Relaxed structures: P4/mmm Sr2Nb5O9(001) on Cmc21 Si2N2O(010)

5 cells of Sr2Nb5O9(001) on 2 of Si2N2O(010), with [2-10] along [100]; the film is strained by +4.8% and −4.1% in the plane and +0.1% along its normal. The learned potential PET-MAD placed the film on the substrate, for up to three pairs of terminations. DFT then relaxed up to 6 Å on each side of the interface, with the rest of the substrate held and the rest of the film rigid, and the same atoms of each slab alone.

The strained slab of P4/mmm Sr2Nb5O9(001) alone (25 Nb, 45 O and 10 Sr atoms), relaxed in r2SCAN+rVV10:
80
Lattice="0 8.8743 0 -9.6977 0 0 0 0 24" pbc="T T F"
O -3.752 1.289 6.958
O -9.219 3.483 6.992
O -5.64 4.951 7.015
O -1.02 6.627 6.993
O -7.217 8.332 7.002
Sr -0.245 0.373 7.25
Sr -1.99 4.18 7.178
Sr -8.118 5.853 7.248
Sr -4.514 7.757 7.234
Sr -6.085 2.377 7.262
O -8.146 1.44 8.728
O -1.384 2.258 8.703
O -3.324 5.895 8.708
O -2.331 8.528 8.725
Nb -3.266 1.453 8.83
O -4.208 3.249 8.826
Nb -9.091 3.208 8.914
Nb -5.194 5.006 8.894
Nb -1.383 6.759 8.908
O -5.339 0.568 9.002
O -6.19 6.782 9.035
O -9.142 7.646 9.032
Nb -7.185 8.538 8.953
O -7.24 4.073 9.067
O -0.442 4.956 9.108
O -3.301 1.411 10.791
O -9.237 3.045 10.845
O -5.183 4.956 10.843
O -1.52 6.802 10.848
O -7.285 8.588 10.88
Sr -0.421 0.513 11.138
Sr -6.228 2.312 11.107
Sr -2.356 4.08 11.111
Sr -8.179 5.86 11.069
Sr -4.301 7.644 11.113
O -5.293 0.526 12.791
O -8.203 1.412 12.789
O -1.414 2.301 12.791
O -4.324 3.187 12.789
O -7.232 4.076 12.791
O -0.444 4.962 12.789
O -3.353 5.851 12.791
O -6.263 6.737 12.789
O -9.172 7.626 12.791
O -2.384 8.512 12.789
Nb -3.349 1.415 12.933
Nb -9.168 3.19 12.933
Nb -5.289 4.965 12.933
Nb -1.41 6.739 12.933
Nb -7.228 8.514 12.933
O -0.442 0.529 14.854
O -6.261 2.304 14.854
O -2.381 4.079 14.854
O -8.2 5.854 14.854
O -4.321 7.628 14.854
Nb -5.299 0.525 14.99
Nb -8.194 1.409 14.97
Nb -1.42 2.3 14.99
Nb -4.315 3.184 14.97
Nb -7.238 4.075 14.99
Nb -0.436 4.958 14.97
Nb -3.359 5.85 14.99
Nb -6.255 6.733 14.97
Nb -9.178 7.624 14.99
Nb -2.376 8.508 14.97
Nb -3.343 1.423 16.928
Nb -9.162 3.198 16.928
Nb -5.283 4.973 16.928
Nb -1.404 6.748 16.928
Nb -7.222 8.523 16.928
O -5.297 0.529 17.021
O -1.418 2.304 17.021
O -7.236 4.079 17.021
O -3.357 5.854 17.021
O -9.176 7.629 17.021
O -8.204 1.414 17.061
O -4.325 3.189 17.061
O -0.446 4.964 17.061
O -6.264 6.739 17.061
O -2.385 8.514 17.061

The interface (56 N, 25 Nb, 73 O, 56 Si and 10 Sr atoms), relaxed in r2SCAN+rVV10:
220
Lattice="0 8.8743 0 -9.6977 0 0 0 0 44.8" pbc="T T F"
O -6.757 0.002 6.976
O -1.908 0.002 6.976
N -8.96 1.727 7.519
N -4.111 1.727 7.519
N -8.959 7.149 7.52
N -4.11 7.149 7.52
Si -7.415 1.341 7.65
Si -2.566 1.341 7.65
Si -7.413 7.535 7.646
Si -2.564 7.535 7.646
N -6.498 1.956 8.893
N -1.649 1.956 8.893
N -6.497 6.92 8.892
N -1.649 6.92 8.892
Si -9.667 1.547 9.027
Si -4.818 1.547 9.027
Si -9.666 7.331 9.028
Si -4.817 7.331 9.028
O -9.58 0.002 9.588
O -4.731 0.002 9.588
O -6.981 4.438 9.78
O -2.132 4.438 9.78
Si -7.281 2.892 10.134
Si -2.432 2.892 10.134
Si -7.281 5.984 10.134
Si -2.433 5.984 10.134
N -8.947 2.534 10.261
N -4.098 2.534 10.261
N -8.948 6.344 10.262
N -4.099 6.344 10.262
N -6.524 2.513 11.632
N -1.675 2.513 11.632
N -6.523 6.363 11.631
N -1.674 6.363 11.631
Si -4.849 2.872 11.775
Si 0 2.872 11.775
Si -4.849 6.002 11.776
Si 0 6.002 11.776
O -9.451 4.437 12.132
O -4.603 4.437 12.132
O -7.019 0 12.517
O -2.17 0 12.517
Si -7.274 1.568 12.857
Si -2.425 1.568 12.857
Si -7.274 7.306 12.857
Si -2.425 7.306 12.857
N -8.948 1.93 13.005
N -4.1 1.93 13.005
N -8.948 6.944 13.005
N -4.1 6.944 13.005
N -6.524 1.93 14.37
N -1.675 1.93 14.37
N -6.524 6.944 14.37
N -1.675 6.944 14.37
Si -4.85 1.568 14.517
Si -0.001 1.568 14.517
Si -4.85 7.306 14.517
Si -0.001 7.306 14.517
O -9.443 0 14.857
O -4.594 0 14.857
O -7.019 4.437 15.261
O -2.17 4.437 15.261
Si -7.274 2.869 15.602
Si -2.425 2.869 15.602
Si -7.274 6.005 15.602
Si -2.425 6.005 15.602
N -8.948 2.507 15.749
N -4.1 2.507 15.749
N -8.948 6.367 15.749
N -4.1 6.367 15.749
N -6.524 2.507 17.114
N -1.675 2.507 17.114
N -6.524 6.367 17.114
N -1.675 6.367 17.114
Si -4.85 2.869 17.262
Si -0.001 2.869 17.262
Si -4.85 6.005 17.262
Si -0.001 6.005 17.262
O -9.443 4.437 17.602
O -4.594 4.437 17.602
O -7.019 0 18.006
O -2.17 0 18.006
Si -7.274 1.568 18.346
Si -2.425 1.568 18.346
Si -7.274 7.306 18.346
Si -2.425 7.306 18.346
N -8.948 1.93 18.494
N -4.1 1.93 18.494
N -8.948 6.944 18.494
N -4.1 6.944 18.494
N -6.524 1.93 19.859
N -1.675 1.93 19.859
N -6.524 6.944 19.859
N -1.675 6.944 19.859
Si -4.85 1.568 20.006
Si -0.001 1.568 20.006
Si -4.85 7.306 20.006
Si -0.001 7.306 20.006
O -9.442 0 20.356
O -4.592 0.003 20.353
O -6.996 4.454 20.739
O -2.179 4.452 20.72
Si -7.28 2.89 21.069
Si -2.426 2.886 21.073
Si -7.257 6.013 21.112
Si -2.425 6.011 21.1
N -8.953 2.539 21.205
N -4.11 2.552 21.201
N -8.941 6.358 21.231
N -4.096 6.397 21.284
N -6.537 2.533 22.587
N -1.688 2.528 22.582
N -1.674 6.324 22.628
Si -4.869 2.911 22.689
Si -0.016 2.869 22.718
Si -9.695 5.964 22.724
N -6.505 6.334 22.651
Si -4.834 6.012 22.805
O -9.413 4.423 23.09
O -4.566 4.439 23.135
O -2.344 8.829 23.239
O -7.125 8.85 23.279
Si -7.355 1.535 23.761
Si -2.36 1.5 23.802
Si -2.439 7.309 23.842
N -8.997 1.922 23.919
N -4.075 1.924 23.882
N -8.89 6.895 23.95
Si -7.199 7.329 23.887
N -4.091 6.885 24.124
Si -5.06 1.228 24.988
Si -0.12 7.684 25.066
N -6.576 1.662 25.271
N -1.693 1.665 25.312
N -1.639 7.196 25.337
N -6.493 7.153 25.438
Si -0.016 1.772 25.548
Si -4.829 7.321 25.642
O -9.093 0.037 25.738
O -4.391 0.105 25.937
O -4.383 6.723 27.099
Sr -6.312 5.083 27.241
Sr -7.308 0.197 27.311
Sr -2.824 1.493 27.524
O -8.652 5.678 27.842
Sr -1.876 6.595 27.75
O -6.758 2.647 27.87
O -2.289 4.042 27.87
O -0.857 0.141 27.977
Sr -9.395 3.35 28.121
O -5.612 0.444 29.377
O -6.512 6.676 29.484
O -2.916 8.437 29.566
Nb -0.497 0.521 29.736
O -1.552 2.249 29.74
Nb -6.335 2.354 29.655
O -4.482 3.098 29.746
Nb -2.635 4.058 29.71
Nb -8.408 5.892 29.721
Nb -4.638 7.547 29.684
O -8.47 1.434 29.765
O -3.638 5.816 29.767
O -7.417 4.111 29.924
O -0.685 5.008 29.951
O -9.282 7.648 29.978
O -4.78 7.629 31.548
O -6.456 2.177 31.624
O -0.939 0.399 31.65
Sr -3.438 1.364 31.691
O -2.63 3.978 31.678
Sr -5.576 4.892 31.736
O -8.342 5.851 31.697
Sr -1.544 6.677 31.741
Sr -7.404 8.498 31.741
Sr -9.371 3.239 31.75
O -5.546 0.475 33.573
O -8.455 1.365 33.575
O -1.667 2.25 33.573
O -4.576 3.139 33.575
O -7.486 4.025 33.573
O -0.697 4.914 33.575
O -3.607 5.8 33.573
O -6.516 6.689 33.575
O -9.426 7.575 33.573
O -2.637 8.464 33.575
Nb -0.693 0.478 33.716
Nb -6.512 2.253 33.716
Nb -2.633 4.028 33.716
Nb -8.451 5.803 33.716
Nb -4.572 7.577 33.716
O -3.604 1.367 35.638
O -9.423 3.142 35.638
O -5.544 4.917 35.638
O -1.665 6.692 35.638
O -7.484 8.467 35.638
Nb -5.538 0.472 35.754
Nb -8.461 1.363 35.774
Nb -1.659 2.247 35.754
Nb -4.582 3.138 35.774
Nb -7.478 4.022 35.754
Nb -0.703 4.913 35.774
Nb -3.599 5.797 35.754
Nb -6.522 6.688 35.774
Nb -9.417 7.571 35.754
Nb -2.643 8.463 35.774
Nb -0.687 0.486 37.712
Nb -6.506 2.261 37.712
Nb -2.627 4.036 37.712
Nb -8.445 5.811 37.712
Nb -4.566 7.586 37.712
O -5.548 0.477 37.844
O -8.459 1.367 37.805
O -1.669 2.252 37.844
O -4.58 3.142 37.805
O -7.487 4.027 37.844
O -0.701 4.917 37.805
O -3.608 5.802 37.844
O -6.52 6.692 37.805
O -9.427 7.577 37.844
O -2.641 8.467 37.805

The interface (56 N, 25 Nb, 73 O, 56 Si and 10 Sr atoms), relaxed in r2SCAN+rVV10:
220
Lattice="0 8.8743 0 -9.6977 0 0 0 0 43.2" pbc="T T F"
N -6.551 2.575 6.708
N -1.703 2.575 6.708
O -9.278 4.437 6.693
O -4.429 4.437 6.693
N -6.549 6.303 6.704
N -1.7 6.303 6.704
Si -5.048 2.983 7.064
Si -0.199 2.983 7.064
Si -5.047 5.891 7.064
Si -0.198 5.891 7.064
O -7.172 0.001 7.601
O -2.323 0.001 7.601
Si -7.257 1.605 7.872
Si -2.408 1.605 7.872
Si -7.256 7.27 7.87
Si -2.407 7.27 7.87
N -8.926 2.058 8.088
N -4.077 2.058 8.088
N -8.926 6.817 8.086
N -4.077 6.817 8.086
N -6.528 1.896 9.455
N -1.68 1.896 9.455
N -6.528 6.978 9.456
N -1.679 6.978 9.456
Si -4.851 1.571 9.584
Si -0.002 1.571 9.584
Si -4.85 7.303 9.581
Si -0.001 7.303 9.581
O -9.392 0 9.825
O -4.543 0 9.825
O -7.032 4.436 10.326
O -2.184 4.436 10.326
Si -7.271 2.857 10.669
Si -2.422 2.857 10.669
Si -7.271 6.016 10.669
Si -2.422 6.016 10.669
N -8.947 2.496 10.826
N -4.098 2.496 10.826
N -8.947 6.38 10.826
N -4.098 6.38 10.826
N -6.524 2.507 12.187
N -1.675 2.507 12.187
N -6.524 6.367 12.187
N -1.675 6.367 12.187
Si -4.85 2.869 12.334
Si -0.001 2.869 12.334
Si -4.85 6.005 12.334
Si -0.001 6.005 12.334
O -9.443 4.437 12.675
O -4.594 4.437 12.675
O -7.019 0 13.078
O -2.17 0 13.078
Si -7.274 1.568 13.419
Si -2.425 1.568 13.419
Si -7.274 7.306 13.419
Si -2.425 7.306 13.419
N -8.948 1.93 13.566
N -4.1 1.93 13.566
N -8.948 6.944 13.566
N -4.1 6.944 13.566
N -6.524 1.93 14.931
N -1.675 1.93 14.931
N -6.524 6.944 14.931
N -1.675 6.944 14.931
Si -4.85 1.568 15.079
Si -0.001 1.568 15.079
Si -4.85 7.306 15.079
Si -0.001 7.306 15.079
O -9.443 0 15.419
O -4.594 0 15.419
O -7.019 4.437 15.823
O -2.17 4.437 15.823
Si -7.274 2.869 16.163
Si -2.425 2.869 16.163
Si -7.274 6.005 16.163
Si -2.425 6.005 16.163
N -8.948 2.507 16.311
N -4.1 2.507 16.311
N -8.948 6.367 16.311
N -4.1 6.367 16.311
N -6.524 2.507 17.676
N -1.675 2.507 17.676
N -6.524 6.367 17.676
N -1.675 6.367 17.676
Si -4.85 2.869 17.823
Si -0.001 2.869 17.823
Si -4.85 6.005 17.823
Si -0.001 6.005 17.823
O -9.443 4.437 18.164
O -4.594 4.437 18.164
O -7.019 0 18.567
O -2.17 0 18.567
Si -7.274 1.568 18.908
Si -2.425 1.568 18.908
Si -7.274 7.306 18.908
Si -2.425 7.306 18.908
N -8.948 1.93 19.055
N -4.1 1.93 19.055
N -8.948 6.944 19.055
N -4.1 6.944 19.055
N -6.546 1.942 20.438
N -1.689 1.927 20.413
N -6.51 6.961 20.445
N -1.664 6.955 20.421
Si -4.872 1.559 20.555
Si -0.009 1.581 20.564
Si -9.682 7.317 20.569
Si -4.836 7.305 20.576
O -9.434 0.013 20.925
O -4.587 -0.001 20.904
O -2.22 4.441 21.239
O -6.927 4.477 21.401
Si -2.484 2.884 21.605
Si -2.415 6.001 21.64
Si -7.292 2.912 21.674
Si -7.216 6.044 21.721
N -4.152 2.495 21.785
N -8.975 2.582 21.754
N -8.894 6.349 21.759
N -4.096 6.363 21.816
N -1.728 2.52 23.098
N -1.582 6.336 23.112
N -6.625 2.56 23.24
Si -4.91 2.76 23.325
Si -0.041 2.868 23.287
Si -4.798 5.922 23.342
Si -9.626 6.003 23.267
N -6.47 6.42 23.32
O -4.649 4.328 23.632
O -9.412 4.439 23.679
O -6.879 0.123 24.011
O -2.178 8.782 24.103
Si -2.47 1.515 24.3
Si -7.471 1.604 24.413
N -8.945 7.07 24.4
Si -2.298 7.204 24.392
Si -7.316 7.497 24.433
N -4.183 1.732 24.483
N -9.124 1.887 24.513
N -3.836 6.553 24.562
O -6.667 1.892 25.93
O -1.655 6.757 25.939
Nb -4.839 0.655 26.157
O -7.244 7.838 26.161
Nb -1.03 2.099 26.336
Nb -3.548 5.632 26.401
Nb -9.288 7.276 26.419
O -0.339 0.261 26.509
Nb -7.193 3.885 26.543
O -2.368 3.952 26.499
O -5.355 4.764 26.451
O -3.002 1.158 26.608
O -8.287 5.521 26.589
O -9.086 3.123 26.689
O -4.408 7.608 26.651
Nb -6.176 1.919 28.306
Nb -7.298 8.225 28.393
O -8.171 1.169 28.494
Nb -5.279 4.714 28.549
Nb -0.389 0.27 28.58
Nb -3.269 1.223 28.61
O -4.281 2.967 28.587
Nb -2.364 3.882 28.55
O -0.452 4.741 28.644
Nb -8.212 5.616 28.6
O -6.268 6.505 28.592
Nb -1.441 6.518 28.559
Nb -4.361 7.46 28.586
O -2.36 8.293 28.6
Nb -9.153 2.949 28.672
Nb -5.295 0.3 30.518
O -6.239 2.072 30.548
Nb -7.228 3.809 30.538
Nb -3.372 5.622 30.537
Nb -9.143 7.409 30.534
Nb -1.409 2.077 30.552
O -7.222 8.276 30.608
O -0.423 0.293 30.728
O -2.37 3.866 30.73
O -5.285 4.723 30.699
O -8.184 5.623 30.744
O -1.414 6.522 30.668
O -3.352 1.188 30.753
O -9.162 2.933 30.805
O -4.324 7.399 30.766
Sr -8.131 1.182 32.427
Sr -4.252 2.957 32.427
Sr -0.372 4.732 32.427
Sr -6.191 6.507 32.427
Sr -2.312 8.282 32.427
O -5.34 0.293 32.641
O -1.461 2.068 32.641
O -7.28 3.843 32.641
O -3.401 5.618 32.641
O -9.219 7.393 32.641
Nb -5.2 0.335 34.58
O -0.344 0.348 34.591
O -3.341 1.206 34.562
O -6.163 2.123 34.591
Nb -1.321 2.11 34.58
O -9.16 2.981 34.562
Nb -7.14 3.885 34.58
O -2.284 3.897 34.591
O -5.281 4.756 34.562
O -8.102 5.672 34.591
Nb -3.261 5.659 34.58
O -1.402 6.53 34.562
Nb -9.079 7.434 34.58
O -4.223 7.447 34.591
O -7.22 8.305 34.562
Sr -7.905 1.23 36.238
Sr -4.026 3.005 36.238
Sr -0.147 4.78 36.238
Sr -5.966 6.555 36.238
Sr -2.087 8.33 36.238
O -5.501 0.232 36.52
O -1.622 2.007 36.52
O -7.441 3.782 36.52
O -3.562 5.557 36.52
O -9.38 7.332 36.52

The strained slab of P4/mmm Sr2Nb5O9(001) alone (25 Nb, 45 O and 10 Sr atoms), relaxed in r2SCAN+rVV10:
80
Lattice="0 8.8743 0 -9.6977 0 0 0 0 24" pbc="T T F"
O -0.459 0.293 6.993
O -3.369 1.178 7.019
O -6.277 2.068 6.993
O -9.188 2.953 7.019
O -2.398 3.843 6.993
O -5.309 4.728 7.019
O -8.217 5.618 6.993
O -1.43 6.503 7.019
O -4.338 7.392 6.993
O -7.248 8.278 7.019
Nb -5.308 0.293 7.101
Nb -1.428 2.067 7.101
Nb -7.247 3.842 7.101
Nb -3.368 5.617 7.101
Nb -9.187 7.392 7.101
Nb -3.366 1.181 9.048
Nb -9.185 2.955 9.048
Nb -5.306 4.73 9.048
Nb -1.427 6.505 9.048
Nb -7.245 8.28 9.048
Nb -0.459 0.293 9.057
O -8.218 1.179 9.15
Nb -6.277 2.068 9.057
O -4.339 2.954 9.15
Nb -2.398 3.842 9.057
O -0.46 4.729 9.15
Nb -8.217 5.617 9.057
O -6.278 6.504 9.15
Nb -4.338 7.392 9.057
O -2.399 8.279 9.15
Nb -5.316 0.292 11.079
Nb -1.437 2.067 11.079
Nb -7.256 3.842 11.079
Nb -3.377 5.617 11.079
Nb -9.195 7.391 11.079
O -0.461 0.295 11.214
O -3.374 1.176 11.238
O -6.28 2.07 11.214
O -9.192 2.951 11.238
O -2.401 3.845 11.214
O -5.313 4.726 11.238
O -8.22 5.62 11.214
O -1.434 6.501 11.238
O -4.34 7.395 11.214
O -7.253 8.276 11.238
Sr -8.151 1.18 12.95
Sr -4.271 2.955 12.95
Sr -0.392 4.73 12.95
Sr -6.211 6.505 12.95
Sr -2.332 8.28 12.95
O -5.36 0.291 13.164
O -1.481 2.066 13.164
O -7.3 3.841 13.164
O -3.421 5.615 13.164
O -9.239 7.39 13.164
Nb -5.22 0.333 15.103
O -0.364 0.345 15.114
O -3.361 1.204 15.085
O -6.183 2.12 15.114
Nb -1.341 2.107 15.103
O -9.18 2.978 15.085
Nb -7.16 3.882 15.103
O -2.304 3.895 15.114
O -5.301 4.753 15.085
O -8.122 5.67 15.114
Nb -3.28 5.657 15.103
O -1.422 6.528 15.085
Nb -9.099 7.432 15.103
O -4.243 7.445 15.114
O -7.24 8.303 15.085
Sr -7.925 1.228 16.761
Sr -4.046 3.003 16.761
Sr -0.167 4.778 16.761
Sr -5.986 6.553 16.761
Sr -2.106 8.327 16.761
O -5.521 0.23 17.043
O -1.642 2.005 17.043
O -7.461 3.78 17.043
O -3.582 5.555 17.043
O -9.4 7.33 17.043
